Relaxed structures from a DFT study of CH2CH adsorbed on W(110)

They can include metastable forms and reference structures, such as a clean host or a free molecule. Learned potentials proposed many of the starting structures, and made any amorphous part.

A slab (C2H3W64), relaxed in rev-vdW-DF2 with the first 32 atoms held:
69
Lattice="10.9878 0 0 -3.6626 10.3594 0 0 0 22.5" pbc="T T F"
W 0 0 6
W 2.747 0 6
W 5.494 0 6
W 8.241 0 6
W -0.916 2.59 6
W 1.831 2.59 6
W 4.578 2.59 6
W 7.325 2.59 6
W -1.831 5.18 6
W 0.916 5.18 6
W 3.663 5.18 6
W 6.41 5.18 6
W -2.747 7.769 6
W 0 7.769 6
W 2.747 7.769 6
W 5.494 7.769 6
W 0.916 1.295 8.243
W 3.663 1.295 8.243
W 6.41 1.295 8.243
W 9.156 1.295 8.243
W 0 3.885 8.243
W 2.747 3.885 8.243
W 5.494 3.885 8.243
W 8.241 3.885 8.243
W -0.916 6.475 8.243
W 1.831 6.475 8.243
W 4.578 6.475 8.243
W 7.325 6.475 8.243
W -1.831 9.064 8.243
W 0.916 9.064 8.243
W 3.663 9.064 8.243
W 6.41 9.064 8.243
W 2.746 -0.001 10.488
W 5.49 0.003 10.489
W 1.824 2.592 10.5
W 4.567 2.593 10.491
W 7.323 2.588 10.488
W 10.066 2.563 10.467
W -1.825 5.173 10.495
W 0.918 5.174 10.501
W 3.655 5.19 10.504
W 6.41 5.179 10.482
W -2.742 7.765 10.486
W 0.011 7.764 10.499
W 2.756 7.786 10.462
W 5.502 7.767 10.49
W -3.66 10.355 10.491
W 4.576 10.355 10.493
W 9.166 1.292 12.648
W 4.615 6.483 12.649
W 3.653 9.047 12.64
W 0.911 1.294 12.657
W 3.656 1.296 12.663
W 6.41 1.292 12.654
W -0.059 3.842 12.686
W 2.799 3.865 12.72
W 5.488 3.891 12.658
W 8.221 3.885 12.651
W -0.914 6.479 12.69
W 1.845 6.472 12.709
W 7.344 6.466 12.657
W -1.822 9.046 12.653
W 0.915 9.073 12.652
W 6.414 9.064 12.658
C 0.399 5.408 14.168
C 1.838 5.171 14.484
H 2.131 4.067 14.656
H -0.201 5.871 14.981
H 2.268 5.688 15.357

A slab (C2H3W64), relaxed in rev-vdW-DF2 with the first 32 atoms held:
69
Lattice="10.9878 0 0 -3.6626 10.3594 0 0 0 22.5" pbc="T T F"
W 0 0 6
W 2.747 0 6
W 5.494 0 6
W 8.241 0 6
W -0.916 2.59 6
W 1.831 2.59 6
W 4.578 2.59 6
W 7.325 2.59 6
W -1.831 5.18 6
W 0.916 5.18 6
W 3.663 5.18 6
W 6.41 5.18 6
W -2.747 7.769 6
W 0 7.769 6
W 2.747 7.769 6
W 5.494 7.769 6
W 0.916 1.295 8.243
W 3.663 1.295 8.243
W 6.41 1.295 8.243
W 9.156 1.295 8.243
W 0 3.885 8.243
W 2.747 3.885 8.243
W 5.494 3.885 8.243
W 8.241 3.885 8.243
W -0.916 6.475 8.243
W 1.831 6.475 8.243
W 4.578 6.475 8.243
W 7.325 6.475 8.243
W -1.831 9.064 8.243
W 0.916 9.064 8.243
W 3.663 9.064 8.243
W 6.41 9.064 8.243
W 2.749 0.002 10.494
W 5.497 -0.001 10.49
W 10.986 -0.001 10.493
W -0.916 2.588 10.486
W 1.829 2.59 10.491
W 4.577 2.576 10.476
W 7.317 2.589 10.492
W 0.915 5.18 10.482
W 3.663 5.173 10.49
W 6.403 5.178 10.493
W 9.152 5.189 10.493
W -2.731 7.776 10.472
W 0.003 7.769 10.486
W 2.75 7.77 10.483
W 5.51 7.759 10.502
W 4.58 10.356 10.486
W 8.3 3.846 12.642
W 2.732 3.881 12.639
W -1.823 9.06 12.644
W 6.404 9.062 12.649
W 0.922 1.29 12.655
W 3.672 1.299 12.653
W 6.413 1.318 12.659
W 9.159 1.283 12.659
W 0.003 3.884 12.66
W 5.531 3.916 12.708
W -0.921 6.473 12.657
W 1.823 6.468 12.653
W 4.516 6.486 12.703
W 0.924 9.065 12.653
W 3.663 9.061 12.656
W 7.352 6.457 12.761
C 5.784 5.58 14.179
H 5.724 4.489 14.604
C 6.732 6.366 14.942
H 6.396 7.318 15.362
H 7.456 5.84 15.58

A slab (C2H3W64), relaxed in rev-vdW-DF2 with the first 32 atoms held:
69
Lattice="10.9878 0 0 -3.6626 10.3594 0 0 0 22.5" pbc="T T F"
W 0 0 6
W 2.747 0 6
W 5.494 0 6
W 8.241 0 6
W -0.916 2.59 6
W 1.831 2.59 6
W 4.578 2.59 6
W 7.325 2.59 6
W -1.831 5.18 6
W 0.916 5.18 6
W 3.663 5.18 6
W 6.41 5.18 6
W -2.747 7.769 6
W 0 7.769 6
W 2.747 7.769 6
W 5.494 7.769 6
W 0.916 1.295 8.243
W 3.663 1.295 8.243
W 6.41 1.295 8.243
W 9.156 1.295 8.243
W 0 3.885 8.243
W 2.747 3.885 8.243
W 5.494 3.885 8.243
W 8.241 3.885 8.243
W -0.916 6.475 8.243
W 1.831 6.475 8.243
W 4.578 6.475 8.243
W 7.325 6.475 8.243
W -1.831 9.064 8.243
W 0.916 9.064 8.243
W 3.663 9.064 8.243
W 6.41 9.064 8.243
W 5.483 0.005 10.492
W 8.237 0.001 10.488
W 10.982 0 10.494
W 1.828 2.582 10.49
W 4.569 2.596 10.498
W 7.323 2.596 10.487
W 10.069 2.593 10.479
W -1.826 5.182 10.485
W 0.925 5.175 10.494
W 3.677 5.177 10.504
W 6.426 5.186 10.471
W -2.746 7.773 10.493
W 0.002 7.767 10.489
W 2.742 7.772 10.483
W 5.487 7.77 10.499
W -0.918 10.349 10.478
W 0.874 1.289 12.634
W 7.327 6.468 12.644
W 3.67 1.308 12.689
W 6.418 1.298 12.656
W 9.144 1.295 12.657
W -0.008 3.879 12.652
W 2.713 3.881 12.729
W 5.539 3.89 12.717
W 8.243 3.884 12.655
W -0.915 6.475 12.655
W 1.82 6.497 12.656
W 4.565 6.502 12.65
W -1.829 9.07 12.651
W 0.917 9.082 12.659
W 3.658 9.067 12.655
W 6.41 9.058 12.663
C 4.251 3.995 14.408
H 4.05 1.824 14.631
C 3.437 2.803 14.585
H 4.175 4.779 15.176
H 2.687 2.754 15.386
